Relaxed structures from a DFT study of interstitial Co at the Lomer edge dislocation in Ge (Fd-3m)

They can include metastable forms and reference structures, such as a clean host or a free molecule. Learned potentials proposed many of the starting structures, and made any amorphous part.

The defect in the dipole's cell (CoGe560, net moment 1 μB), relaxed in r2SCAN:
561
Lattice="19.962 -20.1924 -2.0262 19.9653 20.1924 1.9898 0 0 16.0607" pbc="T T T"
Ge 32.656 -6.276 -0.056
Ge 34.812 -4.874 -0.115
Ge 33.341 -0.601 -0.072
Ge 20.076 -18.005 0.009
Ge 18.171 -16.553 -0.019
Ge 22.174 -16.571 -0.009
Ge 20.496 -12.257 -0.006
Ge 24.503 -12.264 -0.017
Ge 16.584 -12.208 -0.01
Ge 12.657 -12.092 -0.012
Ge 10.643 -10.769 -0.01
Ge 14.657 -10.765 -0.011
Ge 18.557 -10.791 -0.012
Ge 22.502 -10.811 -0.015
Ge 26.568 -10.846 -0.022
Ge 8.645 -6.778 -0.008
Ge 12.637 -6.775 -0.011
Ge 16.511 -6.61 -0.013
Ge 20.383 -6.492 -0.017
Ge 24.409 -6.455 -0.019
Ge 28.516 -6.343 -0.003
Ge 10.64 -5.478 -0.01
Ge 6.782 -5.269 -0.008
Ge 14.501 -5.267 -0.012
Ge 18.345 -5.057 -0.017
Ge 22.32 -5.034 -0.019
Ge 26.375 -4.962 -0.021
Ge 30.54 -4.825 -0.005
Ge 9.401 -1.314 -0.009
Ge 11.891 -1.314 -0.011
Ge 5.65 -0.821 -0.003
Ge 15.648 -0.821 -0.016
Ge 1.626 -0.741 0.003
Ge 19.678 -0.745 -0.017
Ge 23.715 -0.693 -0.02
Ge 27.813 -0.555 -0.02
Ge 37.57 -0.632 0.003
Ge 34.953 -3.477 1.944
Ge 19.692 -19.437 1.996
Ge 18.351 -15.134 1.99
Ge 22.344 -15.145 1.996
Ge 20.393 -13.699 1.99
Ge 24.43 -13.732 1.988
Ge 16.516 -13.582 1.995
Ge 10.642 -9.433 1.998
Ge 14.656 -9.426 1.996
Ge 18.554 -9.397 1.994
Ge 22.496 -9.362 1.991
Ge 26.557 -9.354 1.992
Ge 30.608 -9.326 1.971
Ge 8.629 -8.109 2
Ge 12.652 -8.105 1.997
Ge 16.58 -7.98 1.995
Ge 20.481 -7.918 1.991
Ge 24.495 -7.918 1.989
Ge 28.561 -7.847 1.994
Ge 10.643 -4.176 1.998
Ge 6.871 -3.907 1.999
Ge 14.417 -3.906 1.996
Ge 18.165 -3.64 1.99
Ge 22.145 -3.599 1.987
Ge 26.256 -3.495 1.983
Ge 30.592 -3.251 1.975
Ge 8.872 -2.6 1.998
Ge 12.415 -2.602 1.998
Ge 5.197 -2.219 2.003
Ge 16.092 -2.218 1.992
Ge 20.041 -2.153 1.99
Ge 24.06 -2.111 1.988
Ge 37.162 -2.096 1.971
Ge 28.227 -1.974 1.984
Ge 32.971 -1.971 1.971
Ge 8.282 1.973 2.002
Ge 13.014 1.971 1.993
Ge 4.116 2.118 2.008
Ge 17.182 2.114 1.989
Ge 21.202 2.157 1.987
Ge 25.152 2.219 1.986
Ge 36.054 2.207 1.954
Ge 28.837 2.591 1.975
Ge 32.385 2.592 1.981
Ge 10.647 3.242 1.997
Ge 6.312 3.499 2.002
Ge 14.984 3.497 1.992
Ge 19.097 3.603 1.989
Ge 23.079 3.642 1.987
Ge 26.836 3.898 1.98
Ge 34.386 3.901 1.974
Ge 30.611 4.165 1.978
Ge 8.62 7.83 2
Ge 12.67 7.831 1.993
Ge 16.75 7.925 1.988
Ge 20.763 7.922 1.985
Ge 24.669 7.975 1.981
Ge 28.601 8.093 1.978
Ge 10.642 9.337 1.995
Ge 14.68 9.351 1.988
Ge 18.751 9.374 1.985
Ge 22.696 9.396 1.982
Ge 26.595 9.417 1.981
Ge 24.736 13.579 1.983
Ge 20.86 13.701 1.986
Ge 16.802 13.773 1.967
Ge 22.901 15.134 1.985
Ge 18.915 15.157 1.99
Ge 20.053 -18.03 4.001
Ge 18.17 -16.552 3.998
Ge 22.159 -16.586 3.996
Ge 20.49 -12.265 3.993
Ge 24.501 -12.267 3.993
Ge 16.584 -12.211 4.002
Ge 12.656 -12.095 4.003
Ge 26.564 -10.853 3.993
Ge 14.657 -10.768 4.002
Ge 18.556 -10.792 4
Ge 22.498 -10.818 3.993
Ge 8.646 -6.778 4.007
Ge 12.638 -6.774 4.004
Ge 16.514 -6.609 4.002
Ge 20.388 -6.49 3.997
Ge 24.422 -6.45 3.993
Ge 28.55 -6.312 3.988
Ge 32.659 -6.301 3.97
Ge 10.64 -5.477 4.005
Ge 6.782 -5.269 4.007
Ge 14.502 -5.267 4.004
Ge 18.349 -5.057 3.998
Ge 22.329 -5.033 3.995
Ge 26.393 -4.956 3.991
Ge 34.82 -4.948 3.954
Ge 30.6 -4.778 3.985
Ge 9.398 -1.313 4.005
Ge 11.889 -1.313 4.005
Ge 5.64 -0.822 4.011
Ge 15.649 -0.821 3.999
Ge 1.609 -0.744 4.014
Ge 19.68 -0.746 3.997
Ge 23.721 -0.693 3.995
Ge 37.499 -0.686 3.982
Ge 27.825 -0.557 3.991
Ge 33.384 -0.561 3.984
Ge 7.868 0.556 4.008
Ge 13.421 0.555 4.001
Ge 3.766 0.696 4.013
Ge 17.524 0.696 3.997
Ge 21.564 0.749 3.995
Ge 25.598 0.821 3.993
Ge 35.614 0.819 3.973
Ge 29.362 1.307 3.987
Ge 31.855 1.307 3.988
Ge 10.647 4.778 4.004
Ge 6.439 4.961 4.01
Ge 14.854 4.96 3.999
Ge 18.917 5.037 3.995
Ge 22.897 5.059 3.994
Ge 26.748 5.26 3.988
Ge 34.473 5.261 3.983
Ge 30.611 5.466 3.987
Ge 8.595 6.31 4.006
Ge 12.697 6.311 4
Ge 16.825 6.457 3.996
Ge 20.858 6.495 3.994
Ge 24.737 6.605 3.99
Ge 28.614 6.766 3.989
Ge 32.606 6.767 3.984
Ge 18.745 10.836 3.986
Ge 22.695 10.79 3.991
Ge 26.594 10.756 3.991
Ge 14.679 10.859 3.993
Ge 24.669 12.206 3.99
Ge 16.741 12.293 3.979
Ge 20.766 12.272 3.992
Ge 12.672 12.385 3.98
Ge 19.106 16.599 3.992
Ge 23.089 16.551 3.994
Ge 21.214 18.04 3.995
Ge 19.695 -19.438 6.007
Ge 18.369 -15.115 5.992
Ge 22.35 -15.14 5.993
Ge 20.405 -13.687 5.998
Ge 24.434 -13.731 5.996
Ge 16.518 -13.582 6.009
Ge 10.644 -9.433 6.013
Ge 14.659 -9.427 6.009
Ge 18.556 -9.398 6.007
Ge 22.497 -9.365 6
Ge 26.564 -9.347 5.994
Ge 30.606 -9.333 5.987
Ge 8.63 -8.109 6.015
Ge 12.653 -8.106 6.011
Ge 16.582 -7.981 6.008
Ge 20.483 -7.918 6.004
Ge 24.496 -7.918 5.998
Ge 28.572 -7.835 5.99
Ge 10.642 -4.176 6.013
Ge 6.869 -3.907 6.014
Ge 14.417 -3.905 6.011
Ge 18.167 -3.64 6.005
Ge 22.149 -3.599 6.002
Ge 26.262 -3.495 5.998
Ge 34.948 -3.494 5.971
Ge 30.6 -3.248 5.995
Ge 8.87 -2.6 6.013
Ge 12.414 -2.602 6.012
Ge 5.193 -2.22 6.018
Ge 16.093 -2.218 6.007
Ge 20.043 -2.154 6.005
Ge 24.064 -2.111 6.002
Ge 37.15 -2.11 5.983
Ge 28.233 -1.973 5.998
Ge 32.973 -1.976 5.995
Ge 8.279 1.972 6.015
Ge 13.014 1.971 6.008
Ge 4.111 2.115 6.019
Ge 17.183 2.114 6.004
Ge 21.203 2.157 6.002
Ge 25.154 2.218 6.001
Ge 36.058 2.216 5.984
Ge 28.837 2.594 5.997
Ge 32.383 2.593 5.994
Ge 10.646 3.241 6.011
Ge 6.308 3.497 6.015
Ge 14.984 3.497 6.007
Ge 19.097 3.603 6.004
Ge 23.08 3.641 6.002
Ge 26.835 3.9 5.997
Ge 34.383 3.902 5.992
Ge 30.61 4.167 5.997
Ge 8.622 7.831 6.011
Ge 12.672 7.831 6.007
Ge 16.752 7.926 6.003
Ge 20.762 7.925 5.999
Ge 24.67 7.973 6
Ge 28.601 8.091 6.002
Ge 10.648 9.341 6.004
Ge 14.682 9.351 6.001
Ge 18.751 9.379 5.996
Ge 22.697 9.395 6
Ge 26.596 9.417 6.001
Ge 30.608 9.422 5.995
Ge 24.737 13.579 5.998
Ge 16.827 13.745 5.996
Ge 20.861 13.7 6
Ge 22.901 15.132 6
Ge 18.92 15.16 5.997
Ge 20.097 -17.988 7.982
Ge 22.19 -16.56 8.001
Ge 18.207 -16.519 8
Ge 20.494 -12.262 8.008
Ge 24.502 -12.267 8.004
Ge 16.587 -12.211 8.016
Ge 12.659 -12.093 8.018
Ge 10.644 -10.769 8.021
Ge 14.66 -10.767 8.017
Ge 18.558 -10.792 8.014
Ge 22.5 -10.816 8.006
Ge 26.567 -10.848 8.002
Ge 8.645 -6.777 8.022
Ge 12.638 -6.774 8.019
Ge 16.514 -6.61 8.016
Ge 20.388 -6.492 8.011
Ge 24.418 -6.453 8.006
Ge 28.539 -6.324 7.995
Ge 32.651 -6.308 7.991
Ge 10.64 -5.477 8.02
Ge 6.781 -5.268 8.022
Ge 14.502 -5.267 8.018
Ge 18.348 -5.058 8.013
Ge 22.327 -5.034 8.01
Ge 26.389 -4.96 8.004
Ge 34.817 -4.954 7.978
Ge 30.581 -4.8 7.991
Ge 9.398 -1.313 8.02
Ge 11.889 -1.313 8.02
Ge 5.641 -0.822 8.026
Ge 15.649 -0.821 8.014
Ge 1.612 -0.744 8.027
Ge 19.681 -0.746 8.012
Ge 23.722 -0.694 8.009
Ge 37.498 -0.69 7.99
Ge 27.827 -0.558 8.005
Ge 33.365 -0.579 8.023
Ge 7.869 0.556 8.023
Ge 13.421 0.555 8.015
Ge 3.768 0.698 8.027
Ge 17.525 0.696 8.012
Ge 21.565 0.748 8.009
Ge 25.6 0.82 8.008
Ge 35.608 0.805 7.989
Ge 29.364 1.307 8.007
Ge 31.856 1.303 7.999
Ge 10.649 4.778 8.017
Ge 6.442 4.962 8.02
Ge 14.855 4.96 8.014
Ge 18.918 5.037 8.01
Ge 22.898 5.059 8.009
Ge 26.754 5.254 8.01
Ge 34.474 5.263 8
Ge 30.62 5.455 8.014
Ge 8.598 6.31 8.016
Ge 12.698 6.311 8.014
Ge 16.827 6.457 8.011
Ge 20.858 6.496 8.008
Ge 24.741 6.601 8.009
Ge 28.621 6.757 8.011
Ge 32.607 6.768 8.001
Ge 18.753 10.825 8.008
Ge 22.695 10.792 8.006
Ge 26.593 10.76 8.007
Ge 14.682 10.853 8.01
Ge 24.668 12.208 8.007
Ge 16.751 12.276 8.005
Ge 20.765 12.273 8.007
Ge 12.669 12.371 8.006
Ge 19.102 16.592 8.007
Ge 23.085 16.551 8.009
Ge 21.208 18.038 8.009
Ge 36.108 2.254 9.948
Ge 19.836 -19.333 10.027
Ge 18.376 -15.112 10.019
Ge 22.351 -15.139 10.019
Ge 20.409 -13.682 10.018
Ge 24.437 -13.728 10.014
Ge 16.523 -13.581 10.025
Ge 10.643 -9.432 10.028
Ge 14.659 -9.427 10.025
Ge 18.555 -9.399 10.022
Ge 22.494 -9.367 10.015
Ge 26.559 -9.349 10.01
Ge 30.592 -9.344 9.997
Ge 8.629 -8.108 10.029
Ge 12.653 -8.106 10.026
Ge 16.582 -7.981 10.024
Ge 20.481 -7.919 10.019
Ge 24.492 -7.92 10.013
Ge 28.565 -7.837 10.007
Ge 10.642 -4.176 10.028
Ge 6.87 -3.907 10.029
Ge 14.417 -3.906 10.025
Ge 18.165 -3.64 10.02
Ge 22.144 -3.6 10.017
Ge 26.251 -3.499 10.013
Ge 34.908 -3.501 9.997
Ge 30.556 -3.28 9.992
Ge 8.871 -2.6 10.028
Ge 12.415 -2.603 10.026
Ge 5.195 -2.218 10.034
Ge 16.092 -2.219 10.022
Ge 20.04 -2.154 10.02
Ge 24.058 -2.113 10.017
Ge 37.151 -2.097 10.003
Ge 28.219 -1.98 10.011
Ge 32.884 -2.036 10.003
Ge 8.287 1.973 10.029
Ge 13.016 1.971 10.023
Ge 4.125 2.12 10.031
Ge 17.184 2.114 10.019
Ge 21.206 2.156 10.017
Ge 25.16 2.216 10.017
Ge 28.854 2.579 10.028
Ge 32.41 2.562 10.018
Ge 10.65 3.243 10.025
Ge 6.318 3.502 10.029
Ge 14.986 3.497 10.022
Ge 19.1 3.603 10.019
Ge 23.085 3.64 10.017
Ge 26.85 3.89 10.019
Ge 34.393 3.901 10.008
Ge 30.635 4.144 10.023
Ge 8.618 7.826 10.023
Ge 12.67 7.829 10.021
Ge 16.751 7.924 10.019
Ge 20.763 7.923 10.017
Ge 24.668 7.976 10.014
Ge 28.601 8.094 10.014
Ge 10.64 9.332 10.018
Ge 14.68 9.348 10.019
Ge 18.751 9.375 10.018
Ge 22.695 9.397 10.014
Ge 26.595 9.418 10.014
Ge 24.735 13.581 10.014
Ge 16.824 13.74 10.014
Ge 20.86 13.701 10.016
Ge 22.899 15.134 10.017
Ge 18.917 15.158 10.013
Ge 37.755 -0.627 11.946
Ge 22.195 -16.559 12.036
Ge 20.494 -12.262 12.031
Ge 24.503 -12.266 12.024
Ge 16.588 -12.211 12.033
Ge 12.659 -12.093 12.033
Ge 10.645 -10.769 12.035
Ge 14.661 -10.767 12.033
Ge 18.558 -10.791 12.031
Ge 22.501 -10.814 12.025
Ge 26.567 -10.847 12.02
Ge 8.643 -6.777 12.037
Ge 12.637 -6.775 12.033
Ge 16.512 -6.611 12.032
Ge 20.383 -6.493 12.026
Ge 24.409 -6.456 12.021
Ge 28.526 -6.323 12.015
Ge 32.61 -6.326 11.996
Ge 10.639 -5.478 12.035
Ge 6.779 -5.268 12.037
Ge 14.5 -5.267 12.033
Ge 18.345 -5.058 12.028
Ge 22.319 -5.034 12.025
Ge 26.374 -4.961 12.021
Ge 34.747 -4.973 11.99
Ge 30.551 -4.789 12.025
Ge 9.405 -1.315 12.036
Ge 11.894 -1.315 12.035
Ge 5.663 -0.822 12.04
Ge 15.649 -0.821 12.029
Ge 1.657 -0.744 12.045
Ge 19.68 -0.745 12.027
Ge 23.721 -0.694 12.025
Ge 27.83 -0.561 12.022
Ge 7.883 0.559 12.038
Ge 13.422 0.555 12.03
Ge 3.798 0.704 12.042
Ge 17.525 0.696 12.027
Ge 21.566 0.748 12.024
Ge 25.604 0.816 12.023
Ge 35.861 0.96 12.006
Ge 31.932 1.244 12.023
Ge 29.412 1.275 12.023
Ge 10.649 4.778 12.033
Ge 6.445 4.963 12.038
Ge 14.855 4.96 12.029
Ge 18.919 5.037 12.026
Ge 22.9 5.057 12.024
Ge 26.752 5.259 12.02
Ge 34.48 5.262 12.016
Ge 30.621 5.463 12.019
Ge 8.599 6.312 12.034
Ge 12.697 6.311 12.03
Ge 16.827 6.456 12.027
Ge 20.86 6.493 12.024
Ge 24.74 6.604 12.021
Ge 28.621 6.761 12.02
Ge 32.613 6.769 12.015
Ge 18.746 10.829 12.026
Ge 22.693 10.791 12.021
Ge 26.592 10.76 12.021
Ge 14.672 10.852 12.027
Ge 24.667 12.208 12.021
Ge 16.74 12.28 12.027
Ge 20.763 12.271 12.022
Ge 12.646 12.356 12.019
Ge 19.097 16.595 12.02
Ge 23.084 16.554 12.026
Ge 21.207 18.045 12.026
Ge 20.097 -17.98 12.072
Ge 18.227 -16.485 12.055
Ge 33.258 -0.79 12.091
Co 35.519 -1.205 12.829
Ge 34.75 -3.399 13.898
Ge 22.354 -15.135 14.047
Ge 20.414 -13.674 14.048
Ge 24.438 -13.726 14.035
Ge 16.52 -13.578 14.044
Ge 10.643 -9.433 14.043
Ge 14.658 -9.427 14.04
Ge 18.555 -9.398 14.04
Ge 22.495 -9.366 14.034
Ge 26.56 -9.347 14.029
Ge 30.598 -9.335 14.023
Ge 8.629 -8.108 14.045
Ge 12.653 -8.105 14.041
Ge 16.581 -7.981 14.04
Ge 20.481 -7.918 14.036
Ge 24.492 -7.918 14.032
Ge 28.565 -7.833 14.029
Ge 10.644 -4.177 14.043
Ge 6.876 -3.908 14.044
Ge 14.416 -3.907 14.041
Ge 18.158 -3.64 14.035
Ge 22.125 -3.602 14.033
Ge 26.201 -3.504 14.03
Ge 8.875 -2.6 14.043
Ge 12.415 -2.604 14.043
Ge 5.207 -2.216 14.048
Ge 16.089 -2.218 14.037
Ge 20.03 -2.154 14.035
Ge 24.031 -2.115 14.034
Ge 28.146 -1.988 14.036
Ge 37.364 -1.984 14.024
Ge 8.289 1.974 14.047
Ge 13.016 1.971 14.038
Ge 17.184 2.114 14.035
Ge 21.207 2.156 14.032
Ge 25.162 2.216 14.03
Ge 36.152 2.288 14.044
Ge 28.857 2.585 14.012
Ge 32.414 2.569 14.022
Ge 10.651 3.244 14.042
Ge 6.321 3.503 14.047
Ge 14.986 3.497 14.038
Ge 19.1 3.602 14.034
Ge 23.087 3.639 14.031
Ge 26.85 3.892 14.022
Ge 34.403 3.901 14.024
Ge 30.638 4.15 14.018
Ge 8.62 7.829 14.043
Ge 12.669 7.83 14.038
Ge 16.75 7.924 14.035
Ge 20.763 7.922 14.031
Ge 24.668 7.976 14.028
Ge 28.601 8.094 14.026
Ge 10.642 9.338 14.039
Ge 14.679 9.349 14.035
Ge 18.751 9.374 14.032
Ge 22.695 9.397 14.029
Ge 26.595 9.418 14.028
Ge 24.732 13.581 14.028
Ge 20.853 13.699 14.03
Ge 16.792 13.752 14.035
Ge 22.895 15.134 14.031
Ge 18.902 15.15 14.015
Ge 19.739 -19.402 14.07
Ge 18.382 -15.097 14.064
Ge 30.405 -3.308 14.078
Ge 32.658 -2.089 14.067
Ge 4.13 2.12 14.053
Ge 13.421 0.555 16.046
Ge 17.523 0.696 16.043
Ge 21.562 0.749 16.04
Ge 25.594 0.822 16.041
Ge 35.626 0.807 15.987
Ge 29.365 1.302 16.026
Ge 31.86 1.304 16.037
Ge 14.855 4.96 16.045
Ge 18.918 5.037 16.041
Ge 22.9 5.057 16.038
Ge 26.754 5.256 16.03
Ge 34.476 5.265 16.03
Ge 30.621 5.459 16.025
Ge 12.697 6.312 16.047
Ge 16.826 6.456 16.042
Ge 20.86 6.494 16.039
Ge 24.741 6.602 16.034
Ge 28.621 6.759 16.031
Ge 32.61 6.77 16.03
Ge 18.748 10.828 16.039
Ge 22.693 10.793 16.036
Ge 26.592 10.76 16.035
Ge 14.675 10.856 16.041
Ge 24.667 12.208 16.036
Ge 16.744 12.28 16.038
Ge 20.762 12.273 16.038
Ge 12.656 12.37 16.042
Ge 19.147 16.561 16.029
Ge 23.101 16.554 16.038
Ge 21.228 18.045 16.043
Ge 7.875 0.558 16.055
Ge 3.779 0.7 16.059
Ge 10.649 4.779 16.05
Ge 6.444 4.963 16.056
Ge 8.598 6.312 16.052
